Relaxed structures from a DFT study of Ti(N(CH3)2)2Cl2 adsorbed on N/Ti-terminated TiN(100)

They can include metastable forms and reference structures, such as a clean host or a free molecule. Learned potentials proposed many of the starting structures, and made any amorphous part.

A slab (C4Cl2H12N50Ti49), relaxed in rev-vdW-DF2 with the first 48 atoms held:
117
Lattice="10.7848 0 0 -4.148 9.9552 0 0 0 25" pbc="T T F"
N 0.01 0 6
Ti 2.084 0.415 6
N 4.158 0.83 6
Ti 6.232 1.244 6
N 8.306 1.659 6
Ti -0.405 2.074 6
N 1.669 2.489 6
Ti 3.743 2.904 6
N 5.817 3.318 6
Ti 7.891 3.733 6
N -0.82 4.148 6
Ti 1.254 4.563 6
N 3.328 4.978 6
Ti 5.402 5.392 6
N 7.476 5.807 6
Ti -1.234 6.222 6
N 0.84 6.637 6
Ti 2.914 7.052 6
N 4.988 7.466 6
Ti 7.062 7.881 6
N -1.649 8.296 6
Ti 0.425 8.711 6
N 2.499 9.126 6
Ti 4.573 9.54 6
Ti 0.01 0 8.115
N 2.084 0.415 8.115
Ti 4.158 0.83 8.115
N 6.232 1.244 8.115
Ti 8.306 1.659 8.115
N -0.405 2.074 8.115
Ti 1.669 2.489 8.115
N 3.743 2.904 8.115
Ti 5.817 3.318 8.115
N 7.891 3.733 8.115
Ti -0.82 4.148 8.115
N 1.254 4.563 8.115
Ti 3.328 4.978 8.115
N 5.402 5.392 8.115
Ti 7.476 5.807 8.115
N -1.234 6.222 8.115
Ti 0.84 6.637 8.115
N 2.914 7.052 8.115
Ti 4.988 7.466 8.115
N 7.062 7.881 8.115
Ti -1.649 8.296 8.115
N 0.425 8.711 8.115
Ti 2.499 9.126 8.115
N 4.573 9.54 8.115
N 0.013 -0.001 10.237
Ti 2.109 0.439 10.226
Ti 6.193 1.262 10.225
N 8.303 1.658 10.235
Ti -0.382 2.08 10.218
Ti 7.868 3.727 10.218
N -0.817 4.149 10.235
Ti 1.293 4.545 10.225
Ti 5.378 5.368 10.226
N 7.474 5.808 10.237
Ti -1.224 6.221 10.211
N 0.842 6.638 10.24
Ti 2.916 7.022 10.228
N 4.987 7.463 10.239
Ti 7.062 7.881 10.216
N -1.649 8.299 10.239
Ti 0.423 8.74 10.228
N 2.497 9.124 10.24
Ti 4.562 9.541 10.211
N 4.156 0.837 10.255
N 1.678 2.49 10.259
N 5.809 3.318 10.259
N 3.33 4.97 10.255
Ti 3.743 2.904 10.392
Ti 8.321 1.648 12.216
Ti -0.835 4.159 12.216
Ti 7.488 5.825 12.222
Ti 0.825 6.643 12.227
Ti 5 7.478 12.23
Ti -1.661 8.284 12.23
Ti 2.514 9.119 12.227
Ti 6.635 9.937 12.222
N 2.065 0.393 12.337
N 6.254 1.233 12.334
N -0.436 2.066 12.341
N 7.922 3.741 12.341
N 1.233 4.574 12.334
N 5.421 5.414 12.337
Ti 4.169 0.774 12.405
Ti 1.593 2.472 12.35
Ti 5.893 3.336 12.35
Ti 3.318 5.033 12.405
N -1.234 6.223 12.38
N 2.911 7.073 12.365
N 7.062 7.881 12.385
N 0.427 8.689 12.365
N 4.573 9.54 12.38
N 3.743 2.904 12.459
Ti 3.744 2.904 14.402
N 4.178 0.756 14.621
N 3.31 5.052 14.621
H 2.174 0.036 14.8
H 6.304 0.877 14.8
H 1.184 4.931 14.8
H 5.314 5.772 14.799
Cl 1.472 2.444 14.909
Cl 6.015 3.363 14.909
H 1.87 6.585 14.94
H 4.035 7.025 14.949
H 1.47 9.178 14.94
H -0.695 8.738 14.95
C 5.461 0.297 15.184
C 2.026 5.51 15.184
C 4.312 5.974 15.187
C -0.972 9.789 15.187
H 5.464 0.374 16.289
H 2.024 5.434 16.289
H 4.347 5.899 16.291
H -1.007 9.864 16.292

A slab (C4Cl2H12N50Ti49), relaxed in rev-vdW-DF2 with the first 48 atoms held:
117
Lattice="10.7848 0 0 -4.148 9.9552 0 0 0 25" pbc="T T F"
N 0.01 0 6
Ti 2.084 0.415 6
N 4.158 0.83 6
Ti 6.232 1.244 6
N 8.306 1.659 6
Ti -0.405 2.074 6
N 1.669 2.489 6
Ti 3.743 2.904 6
N 5.817 3.318 6
Ti 7.891 3.733 6
N -0.82 4.148 6
Ti 1.254 4.563 6
N 3.328 4.978 6
Ti 5.402 5.392 6
N 7.476 5.807 6
Ti -1.234 6.222 6
N 0.84 6.637 6
Ti 2.914 7.052 6
N 4.988 7.466 6
Ti 7.062 7.881 6
N -1.649 8.296 6
Ti 0.425 8.711 6
N 2.499 9.126 6
Ti 4.573 9.54 6
Ti 0.01 0 8.115
N 2.084 0.415 8.115
Ti 4.158 0.83 8.115
N 6.232 1.244 8.115
Ti 8.306 1.659 8.115
N -0.405 2.074 8.115
Ti 1.669 2.489 8.115
N 3.743 2.904 8.115
Ti 5.817 3.318 8.115
N 7.891 3.733 8.115
Ti -0.82 4.148 8.115
N 1.254 4.563 8.115
Ti 3.328 4.978 8.115
N 5.402 5.392 8.115
Ti 7.476 5.807 8.115
N -1.234 6.222 8.115
Ti 0.84 6.637 8.115
N 2.914 7.052 8.115
Ti 4.988 7.466 8.115
N 7.062 7.881 8.115
Ti -1.649 8.296 8.115
N 0.425 8.711 8.115
Ti 2.499 9.126 8.115
N 4.573 9.54 8.115
N 0.012 0.002 10.24
Ti 2.099 0.445 10.223
Ti 6.198 1.268 10.225
N 8.305 1.662 10.239
Ti -0.38 2.085 10.221
Ti 7.865 3.729 10.224
N -0.822 4.147 10.24
Ti 1.272 4.535 10.22
Ti 5.403 5.369 10.223
N 7.476 5.808 10.237
Ti -1.234 6.215 10.211
N 0.837 6.637 10.234
Ti 2.915 7.048 10.211
N 4.988 7.466 10.236
Ti 7.06 7.881 10.214
N -1.651 8.3 10.239
Ti 0.422 8.736 10.218
N 2.497 9.133 10.235
Ti 4.566 9.547 10.211
N 4.155 0.836 10.265
N 1.679 2.49 10.265
N 5.811 3.317 10.251
N 3.331 4.969 10.264
Ti 3.746 2.893 10.398
Ti 8.32 1.65 12.224
Ti -0.827 4.16 12.226
Ti 7.481 5.824 12.231
Ti 0.819 6.641 12.216
Ti 5.001 7.486 12.221
Ti -1.663 8.287 12.226
Ti 2.51 9.121 12.218
Ti -4.142 9.944 12.229
N 2.07 0.393 12.337
N 6.248 1.235 12.334
N -0.433 2.069 12.338
Ti 3.316 5.052 12.277
N 0.428 8.682 12.338
Ti 4.165 0.763 12.366
Ti 1.601 2.475 12.377
Ti 5.876 3.336 12.387
N 7.916 3.742 12.354
N 1.24 4.585 12.355
N 5.408 5.42 12.351
N -1.235 6.226 12.378
N 2.914 7.066 12.364
N 7.06 7.884 12.383
N 4.572 9.543 12.379
N 3.747 2.921 12.496
Ti 3.842 2.995 14.494
N 5.967 3.332 14.6
H 2.419 6.244 14.577
H 6.681 1.334 14.777
H 7.423 4.872 14.819
Cl 4.222 0.631 14.891
Cl 1.449 2.351 14.862
H 7.951 2.61 14.872
H 5.707 5.429 14.854
C 6.906 2.339 15.144
C 6.389 4.628 15.155
N 3.373 4.585 15.456
C 2.487 5.722 15.541
H 1.466 5.406 15.846
H 6.867 2.318 16.251
H 6.431 4.594 16.261
H 2.848 6.457 16.287
H 4.144 3.032 16.712
C 3.611 4.012 16.776
H 2.665 3.816 17.315
H 4.259 4.658 17.397
